Relaxed structures from a DFT study of an O vacancy near the interface of amorphous HfO2 on amorphous InGaZnO4

They can include metastable forms and reference structures, such as a clean host or a free molecule. Learned potentials proposed many of the starting structures, and made any amorphous part.

A periodic cell (Ga40Hf80In40O319Zn40, charge +2), relaxed in HSE06:
519
Lattice="11 11 0 -11 11 0 0 0 26.3517" pbc="T T T"
O -4.947 8.406 0.104
O 6.04 8.404 0.125
O 7.853 12.046 0.061
O -3.095 12.063 0.057
In -9.293 9.321 0.237
In 1.709 9.307 0.247
O 4.348 5.72 0.429
O 4.339 16.727 0.43
O -5.832 11.094 0.484
O 5.17 11.078 0.469
Ga 0.858 4.327 0.729
O -7.579 8.285 0.664
O 3.422 8.271 0.664
Ga 0.849 15.319 0.714
In -1.502 2.168 0.893
O -0.629 5.593 0.873
In -1.415 13.1 0.926
O -0.625 16.591 0.859
Zn -5.787 13.032 1.029
Zn 5.224 13.011 1.017
O 0.194 7.959 1.126
O 0.196 18.96 1.109
O -3.345 9.783 1.515
O 7.667 9.783 1.516
Zn -4.03 7.512 1.615
Zn 6.961 7.465 1.594
O -3.826 5.437 1.714
O -3.823 16.4 1.685
In -6.177 9.57 1.819
In 4.833 9.555 1.813
O -10.269 10.29 1.846
In -1.302 9.538 1.882
O 0.738 10.287 1.854
In -9.135 12.037 1.932
In 1.884 12.026 1.916
In -1.301 20.527 1.863
O 0.763 2.847 2
O 1.835 5.369 1.982
O 0.735 13.815 1.971
O 1.829 16.351 1.976
Zn -3.736 11.596 2.061
Zn 7.27 11.588 2.086
Ga -2.004 5.517 2.232
In 3.629 6.598 2.203
O -7.37 13.143 2.218
O 3.637 13.146 2.202
Ga -2.006 16.493 2.211
In 3.623 17.603 2.209
O -2.217 7.457 2.313
O -2.225 18.434 2.298
O -4.396 13.412 2.389
O 6.606 13.417 2.37
Ga 0.651 6.768 2.475
Ga 0.642 17.756 2.454
O -1.772 3.675 2.634
O -1.767 14.651 2.631
O -1.743 11.848 2.664
O 9.245 11.894 2.659
O 5.345 7.741 2.78
O -5.663 7.756 2.778
O -7.811 10.438 2.826
O 3.202 10.438 2.818
Zn 2.939 3.774 2.914
Zn 2.954 14.776 2.903
Zn -4.808 15.21 2.943
Zn 6.194 15.208 2.933
O 1.985 7.825 3.119
O 1.972 18.816 3.108
O -5.152 10.84 3.395
O 5.851 10.834 3.395
O 4.491 4.892 3.472
O 4.495 15.896 3.463
O -0.543 5.93 3.632
Ga -9.381 9.604 3.568
Ga 1.632 9.613 3.576
O -0.547 16.916 3.616
Zn -6.769 11.924 3.715
Zn 4.234 11.921 3.71
In 0.097 3.852 3.791
In 0.102 14.841 3.783
O -0.694 9.288 3.935
Zn -2.852 13.45 3.853
Zn 8.163 13.455 3.85
O -0.706 20.286 3.918
O -9.791 11.601 4.093
O 1.223 11.604 4.096
O -3.345 6 4.54
In -1.891 7.602 4.526
O -3.35 16.985 4.537
In -1.896 18.589 4.509
O 1.981 4.019 4.596
In -0.803 11.367 4.6
In 10.184 11.366 4.589
O 1.987 15.01 4.581
In -5.216 7.193 4.744
In 5.784 7.184 4.746
Ga -4.16 10.383 4.844
Ga 6.836 10.371 4.85
O 3.673 17.845 4.946
O 3.679 6.848 4.957
O 7.278 8.641 4.979
O -3.721 8.652 4.974
O -4.225 14.28 5.043
O 6.777 14.282 5.03
O -0.807 2.644 5.186
O -2.822 11.673 5.233
O 8.172 11.661 5.235
O -0.787 13.638 5.191
O -8.952 9.424 5.422
O 2.066 9.44 5.429
O -7.255 12.692 5.406
O 3.747 12.698 5.396
In 3.624 15.848 5.543
In 3.619 4.853 5.551
Ga -3.747 4.823 5.894
Ga -3.748 15.821 5.906
Ga -8 8.027 6.131
Ga 3.003 8.033 6.137
In -8.984 11.611 6.078
In 2.024 11.617 6.086
Zn -5.564 13.154 6.073
Zn 5.438 13.157 6.062
O -5.371 5.62 6.302
O -5.012 11.087 6.334
O 5.979 11.086 6.331
O -5.368 16.622 6.317
O -1.09 7.505 6.468
O -0.035 10.744 6.497
O -1.083 18.493 6.451
O -0.044 21.739 6.488
O -6.246 8.476 6.71
O 4.75 8.483 6.729
Zn 0.379 19.79 6.75
Zn 0.38 8.795 6.762
Ga -0.371 3.053 6.931
Ga -0.354 14.048 6.936
Ga -3.25 11.975 7.084
Ga 7.737 11.971 7.085
O 0.061 4.763 7.434
O -2.679 4.895 7.398
O 1.813 7.441 7.385
O 0.07 15.76 7.434
O -2.672 15.898 7.407
O 1.819 18.434 7.388
Ga -6.118 10.143 7.466
Ga 4.875 10.152 7.477
O 0.996 1.921 7.576
O 3.283 4.526 7.569
Ga -1.247 6.092 7.585
O 1.005 12.919 7.6
O 3.291 15.512 7.561
Ga -1.236 17.091 7.581
Zn -5.444 6.972 7.72
Zn 5.556 6.979 7.73
O -7.86 10.703 7.681
O 3.136 10.72 7.703
O -4.512 13.242 7.712
O 6.472 13.241 7.709
O -1.81 2.17 7.759
O -1.796 13.171 7.768
Zn 1.732 5.623 8.088
O -2.536 10.597 8.074
O 8.454 10.594 8.074
Zn 1.743 16.612 8.081
In -0.6 11.388 8.433
In 10.391 11.388 8.419
O -3.811 7.285 8.688
O 7.188 7.301 8.7
O 0.592 9.54 8.842
O 0.593 20.54 8.835
In -3.202 3.458 8.919
In -3.178 14.46 8.931
O -5.244 10.392 9.039
O 5.747 10.415 9.045
Zn 2.051 2.297 9.107
Ga 4.217 4.552 9.245
Ga -8.626 10.006 9.236
Zn 2.031 13.27 9.159
Ga 4.207 15.54 9.244
O 4.52 6.443 9.27
O -0.77 6.678 9.329
In -3.418 9.191 9.26
In 7.558 9.209 9.274
Ga 2.37 10.006 9.251
O 4.508 17.443 9.251
O -0.759 17.669 9.329
Zn -5.46 12.394 9.431
Zn 5.508 12.398 9.448
O -7.039 13.701 9.507
O 3.934 13.695 9.553
O -7.374 8.91 9.998
O 3.629 8.911 9.999
O -4.87 15.497 10.003
O 6.098 15.49 9.998
O 2.388 5.432 10.102
Ga -0.102 8.329 10.066
O 2.403 16.398 10.11
Ga -0.102 19.331 10.055
O -8.832 11.496 10.235
O 2.159 11.478 10.279
O -3.802 12.975 10.302
O 7.176 12.975 10.303
O -0.923 0.925 10.374
O -0.902 11.906 10.396
In -4.675 6.603 10.536
In 6.334 6.613 10.544
Ga 3.157 7.153 10.542
Ga 3.161 18.141 10.522
O -2.024 3.984 10.609
O -1.72 9.02 10.612
O -1.995 14.973 10.647
O -1.723 20.016 10.604
Ga -1.404 5.708 10.779
Ga -1.383 16.702 10.786
O 1.375 2.785 10.894
O 1.345 13.761 10.947
Ga -6.052 9.846 11.049
O 1.384 7.906 11.077
O -4.49 8.771 11.077
O 6.483 8.79 11.094
Ga 4.909 9.853 11.095
O 1.389 18.885 11.063
O -5.951 11.672 11.263
O 5.043 11.676 11.294
In -2.651 11.703 11.392
In 8.331 11.695 11.379
Zn 0.659 0.664 11.488
Zn 0.65 11.623 11.546
In -7.589 12.873 11.498
Ga 1.698 4.435 11.603
O -2.846 6.442 11.633
In 3.391 12.845 11.562
Ga 1.697 15.416 11.621
O -2.824 17.448 11.632
Zn -4.176 14.399 11.692
Zn 6.797 14.371 11.701
O -0.03 5.221 11.894
O -6.459 6.734 11.864
O 4.553 6.75 11.88
O -0.006 16.25 11.92
O 3.504 3.936 12.1
O 3.466 14.909 12.181
In -1.137 3.27 12.45
In -2.444 8.468 12.54
In -1.101 14.282 12.512
In -2.415 19.477 12.545
O 0.34 20.996 12.512
O 0.312 9.973 12.576
O -6.707 9.418 12.738
O 4.216 9.421 12.767
Ga 4.467 5.224 12.87
O -3.018 13.216 12.918
O 7.975 13.191 12.922
Ga 4.471 16.219 12.865
Ga 1.066 19.365 12.917
Ga 1.041 8.337 12.956
O -2.909 10.541 13.036
O 8.14 10.534 13.028
O -0.153 1.622 13.13
O -0.197 12.584 13.207
O 6.185 15.528 13.158
O -4.801 15.552 13.16
O 2.682 12.022 13.328
O -8.272 12.09 13.283
O -0.629 7.505 13.367
Zn 5.505 8.244 13.442
O -0.588 18.538 13.386
O 1.208 3.99 13.543
O 1.985 6.723 13.459
Zn -5.477 8.258 13.505
O 1.992 17.715 13.463
O 1.135 14.937 13.577
Zn -3.247 5.811 13.716
Zn -3.259 16.845 13.691
O 7.226 7.678 13.833
O -3.773 7.651 13.865
Zn 10.348 10.781 13.898
O -1.616 4.611 13.998
Zn -7.661 10.393 14.022
Zn -0.669 10.744 13.972
O -1.59 15.686 14.043
Hf 0.205 5.745 14.12
Hf 0.228 16.767 14.133
Zn 3.279 10.317 14.156
Hf 1.493 2.198 14.383
Hf 1.471 13.14 14.437
Hf -3.509 12.016 14.643
O 1.949 19.926 14.643
O 4.238 5.511 14.697
Hf 7.532 11.982 14.67
O 4.26 16.541 14.694
O 1.837 8.865 14.767
O -5.261 13.309 15.091
O 5.743 13.278 15.11
Hf 2.959 18.116 15.232
Hf 2.961 7.125 15.264
O -6.344 8.233 15.345
O 4.696 8.176 15.283
O 9.108 10.936 15.366
O -1.971 10.952 15.398
O -10.199 11.406 15.409
Hf 5.659 15.248 15.394
Hf -5.32 15.291 15.394
O 0.741 11.322 15.534
O -3.659 5.182 15.683
O -4.865 10.864 15.738
O 6.203 10.851 15.749
O -2.473 13.433 15.73
O -3.656 16.277 15.681
O 1.632 5.633 15.824
O 8.569 13.309 15.828
O 2.937 13.598 15.834
O -8.052 13.67 15.806
O 1.668 16.556 15.804
O 0.152 2.81 15.859
O -0.797 5.989 15.937
O 0.206 13.802 15.946
O -7.562 10.803 15.978
O -0.764 17.209 16.021
O 3.527 10.678 16.067
Hf -1.813 4.251 16.191
Hf -1.838 15.359 16.201
Hf -9.395 9.904 16.543
Hf -6.401 12.339 16.51
Hf 4.571 12.278 16.523
Hf -0.799 1.11 16.619
Hf -0.917 12.192 16.598
Hf 5.746 9.081 16.725
Hf 1.265 9.688 16.725
Hf -5.175 9.059 16.775
O 7.468 8.151 16.914
O -3.551 7.996 16.962
O 2.033 18.856 16.99
O 2.374 7.825 17.14
O -0.214 8.222 17.147
O -5.598 15.296 17.333
O 5.372 15.293 17.338
Hf 1.768 3.305 17.4
Hf 1.772 14.292 17.45
O -0.386 20.975 17.352
Hf 0.589 6.369 17.452
Hf 0.685 17.288 17.47
O -0.16 4.219 17.686
O -0.156 15.307 17.67
O -0.517 10.572 17.791
O -6.019 7.408 17.889
O 5.064 7.408 17.897
O -2.73 4.543 17.97
O -5.146 12.485 18.049
O -2.727 15.61 17.953
Hf -4.282 6.084 18.136
Hf -1.983 8.706 18.146
O 5.838 12.466 18.078
Hf -2.059 19.822 18.131
O 1.082 1.62 18.183
Hf -4.315 17.124 18.166
O -8.537 10.198 18.302
O 2.264 10.233 18.324
O -1.717 12.903 18.308
O -7.538 13.341 18.287
O 3.453 13.278 18.277
O -1.546 1.743 18.398
O 2.063 5.118 18.53
O 5.11 9.904 18.548
O 2.064 16.126 18.542
O -5.823 9.894 18.555
O -3.043 10.354 18.563
O 8.001 10.423 18.613
O 0.994 12.901 18.571
Hf 3.515 8.477 19.02
Hf -7.386 8.505 19.096
O -2.896 7.134 19.201
Hf -5.775 14.228 19.172
Hf 5.201 14.229 19.165
O -0.408 17.325 19.232
O -2.912 18.223 19.202
Hf -1.257 3.682 19.309
O -0.446 6.097 19.312
Hf -1.245 14.674 19.277
Hf -1.322 11.338 19.64
Hf -8.421 11.808 19.631
O -5.204 5.311 19.691
O 1.642 7.73 19.684
Hf 2.512 11.803 19.676
O -5.189 16.306 19.7
O 1.726 18.779 19.69
Hf -4.672 11.244 19.767
Hf 6.214 11.25 19.79
Hf 9.588 11.321 19.859
O -0.997 20.125 19.898
O -1.037 8.969 19.956
O -4.147 13.528 20.189
O 6.817 13.524 20.185
Hf 1.339 5.719 20.35
O -6.432 12.256 20.352
O 4.52 12.253 20.392
Hf 1.329 16.787 20.395
O -10.43 11.198 20.547
O -2.385 15.754 20.485
O 0.423 3.921 20.591
O -2.384 4.718 20.558
O -8.002 9.944 20.639
O 2.966 9.896 20.607
O 0.539 11.127 20.587
O -6.702 7.623 20.73
O 4.221 7.572 20.665
O -1.277 13.139 20.734
O 0.339 15.069 20.668
O -6.819 14.817 20.804
O 4.159 14.826 20.804
O -1.331 2.144 20.866
Hf -1.774 6.623 20.922
O -2.889 11.143 20.919
Hf -1.782 17.638 20.89
Hf 0.777 9.085 21.038
O 7.986 11.195 21.004
Hf 0.83 20.142 21.024
O -8.713 12.997 21.319
O 2.231 13.02 21.346
O -5.009 9.923 21.465
O 5.944 9.874 21.465
Hf 4.625 5.713 21.615
Hf 4.648 16.707 21.621
O 0.127 6.975 21.733
O 0.128 18.043 21.704
Hf -3.51 3.533 21.794
Hf -3.477 14.572 21.776
Hf 0.412 2.221 21.884
O -3.091 7.798 21.868
Hf 0.357 13.239 21.889
O -3.047 18.814 21.887
O 2.495 5.875 21.972
O 2.514 16.938 21.97
O -4.52 5.207 22.292
Hf -6.805 9.237 22.302
Hf 4.142 9.195 22.267
Hf -6.877 13.322 22.321
Hf 4.08 13.32 22.332
O -4.523 16.218 22.275
Hf -3.092 9.75 22.392
Hf 7.83 9.754 22.451
O -0.943 20.627 22.502
O 2.051 8.642 22.596
O -0.92 9.534 22.562
O 2.067 19.69 22.593
O 3.986 11.208 22.841
O -2.095 16.552 22.812
O -2.086 5.591 22.867
O -6.954 11.233 22.857
O -4.837 13.435 22.892
O 6.101 13.417 22.892
O -5.915 7.389 23.134
O 5.055 7.363 23.088
O 4.129 4.271 23.215
O -2.258 13.85 23.227
O 4.109 15.29 23.218
O -2.374 2.895 23.337
O 0.619 0.803 23.442
Hf 1.507 6.918 23.447
O 0.581 11.82 23.438
O 0.364 3.384 23.511
O 0.41 14.403 23.518
Hf 1.518 17.971 23.464
Hf -3.769 6.717 23.576
Hf -3.777 17.695 23.567
O -2.49 11.091 24.01
O 8.481 11.058 24.039
O 7.193 8.728 24.126
O -3.737 8.751 24.114
O -7.765 13.108 24.288
O 3.232 13.101 24.292
Hf -1.331 15.409 24.34
Hf -1.348 4.407 24.389
Hf -0.602 10.394 24.373
Hf 10.379 10.412 24.36
O 3.943 9.249 24.499
O -7.046 9.279 24.514
O 0.066 6.007 24.593
O -4.882 11.306 24.592
O 6.097 11.292 24.567
Hf -3.662 12.964 24.564
Hf 7.228 13.012 24.637
O 0.071 17.022 24.558
O 2.938 6.328 24.688
O 2.935 17.353 24.69
O -5.126 5.825 24.902
O 0.607 8.613 24.895
Hf 4.1 11.219 24.87
Hf -6.882 11.254 24.893
O -5.121 16.841 24.898
O 0.605 19.62 24.873
Hf 1.18 2.046 25.01
Hf 1.186 13.053 24.998
Hf 3.965 4.346 25.181
Hf 3.979 15.358 25.186
O -2.498 17.34 25.206
O -2.519 6.323 25.261
Hf -6.431 7.424 25.336
Hf 4.565 7.412 25.328
O -2.824 14.625 25.527
O -2.779 3.591 25.688
O 5.534 14.052 25.73
Hf -3.72 10.016 25.788
Hf 7.267 10.017 25.796
O -5.485 14.075 25.766
O -0.24 0.789 25.891
O -0.273 3.319 25.936
Hf -0.853 7.267 25.87
O -1.701 9.233 25.888
O -0.203 11.777 25.908
O -0.299 14.313 25.923
Hf -0.855 18.266 25.85
O -1.71 20.218 25.869
O 2.227 3.68 26
O 2.228 14.691 25.991
O -8.645 11.384 26.119
O 2.366 11.368 26.114
Zn -4.143 4.856 26.266
Zn -4.219 15.765 26.26
